Relaxed structures: P63mc CdSe(11-20) on Fm-3m Rb2TeCl6(100)

1 cell of CdSe(11-20) on 1 of Rb2TeCl6(100), with [1-100] along [011]; the film is strained by +1.8% and −4.3% in the plane and +1.7% along its normal. The learned potential PET-MAD placed the film on the substrate, for up to three pairs of terminations. DFT then relaxed up to 6 Å on each side of the interface, with the rest of the substrate held and the rest of the film rigid, and the same atoms of each slab alone.

The interface (22 Cd, 24 Cl, 8 Rb, 22 Se and 4 Te atoms), relaxed in r2SCAN+rVV10:
80
Lattice="7.1728 0 0 0 7.1728 0 0 0 60.48" pbc="T T F"
Cl 3.582 3.591 7.895
Rb 3.583 0.004 8.494
Te 3.588 3.587 10.492
Cl 1.797 1.772 10.592
Cl 5.373 1.769 10.592
Cl 1.802 5.398 10.596
Cl 5.374 5.399 10.593
Cl 3.589 3.584 13.029
Rb 0.004 3.582 13.075
Cl 0 7.171 13.114
Rb 3.587 7.17 13.162
Te 0 0 15.665
Cl 1.796 1.796 15.665
Cl 5.376 1.796 15.665
Cl 1.796 5.376 15.665
Cl 5.376 5.376 15.665
Cl 0 0 18.206
Rb 3.586 0 18.201
Rb 0 3.586 18.201
Cl 3.586 3.586 18.197
Cl 1.79 1.79 20.737
Cl 5.383 1.79 20.737
Te 3.586 3.586 20.737
Cl 1.79 5.383 20.737
Cl 5.383 5.383 20.737
Rb 7.17 3.604 23.236
Rb 3.599 0.028 23.325
Cl 3.589 3.561 23.27
Cl 0.028 0.098 23.376
Cl 1.77 5.362 25.642
Cl 5.378 5.41 25.641
Te 0.042 0.009 25.847
Cl 1.776 1.827 25.816
Cl 5.382 1.794 25.798
Rb 6.893 3.71 27.932
Cl 0.271 6.908 28.538
Se 4.327 6.197 30.186
Se 1.667 2.643 30.38
Cd 1.997 0.075 30.609
Cd 3.796 3.865 31.062
Cd 5.316 7.005 32.471
Cd 0.601 3.467 32.621
Se 0.645 6.135 32.6
Se 5.317 2.511 32.671
Se 1.728 2.521 34.82
Se 4.26 6.129 34.77
Cd 1.78 7.037 34.808
Cd 4.181 3.482 34.859
Se 5.327 2.515 37.012
Cd 0.612 3.445 37.012
Se 0.652 6.102 37.008
Cd 5.366 7.032 37.009
Se 1.74 2.515 39.213
Cd 4.198 3.445 39.213
Se 4.238 6.102 39.21
Cd 1.78 7.032 39.21
Se 5.327 2.515 41.415
Cd 0.612 3.445 41.415
Se 0.652 6.102 41.412
Cd 5.366 7.032 41.412
Se 1.74 2.515 43.616
Cd 4.198 3.445 43.617
Se 4.238 6.102 43.613
Cd 1.78 7.032 43.613
Se 5.327 2.515 45.818
Cd 0.612 3.445 45.818
Se 0.652 6.102 45.815
Cd 5.366 7.032 45.815
Se 1.714 2.542 48.041
Cd 4.177 3.475 47.975
Se 4.269 6.128 48.042
Cd 1.808 7.062 47.969
Se 5.272 2.538 50.19
Se 0.711 6.122 50.181
Cd 0.582 3.437 50.286
Cd 5.403 7.025 50.289
Cd 2.232 0.26 51.875
Cd 3.75 3.844 51.888
Se 1.588 2.649 52.569
Se 4.392 6.23 52.569

The strained slab of P63mc CdSe(11-20) alone (22 Cd and 22 Se atoms), relaxed in r2SCAN+rVV10:
44
Lattice="7.1728 0 0 0 7.1728 0 0 0 35.84" pbc="T T F"
Se 1.6 2.644 6.748
Se 4.393 6.221 6.748
Cd 2.225 0.252 7.446
Cd 3.773 3.836 7.445
Cd 0.606 3.436 9.041
Cd 5.391 7.024 9.035
Se 5.296 2.543 9.146
Se 0.696 6.12 9.141
Se 1.712 2.546 11.299
Se 4.282 6.131 11.294
Cd 4.182 3.481 11.359
Cd 1.808 7.061 11.353
Se 5.333 2.523 13.522
Cd 0.618 3.452 13.522
Se 0.658 6.109 13.518
Cd 5.372 7.039 13.518
Se 1.747 2.523 15.723
Cd 4.204 3.452 15.723
Se 4.244 6.109 15.72
Cd 1.786 7.039 15.72
Se 5.333 2.523 17.925
Cd 0.618 3.452 17.925
Se 0.658 6.109 17.922
Cd 5.372 7.039 17.922
Se 1.747 2.523 20.126
Cd 4.204 3.452 20.126
Se 4.244 6.109 20.123
Cd 1.786 7.039 20.123
Se 5.333 2.523 22.328
Cd 0.618 3.452 22.328
Se 0.658 6.109 22.325
Cd 5.372 7.039 22.325
Cd 4.184 3.482 24.485
Cd 1.814 7.069 24.479
Se 1.72 2.549 24.551
Se 4.276 6.135 24.552
Se 5.278 2.545 26.7
Se 0.717 6.13 26.691
Cd 0.588 3.445 26.796
Cd 5.41 7.032 26.799
Cd 2.239 0.267 28.385
Cd 3.757 3.851 28.398
Se 1.594 2.656 29.079
Se 4.398 6.237 29.079
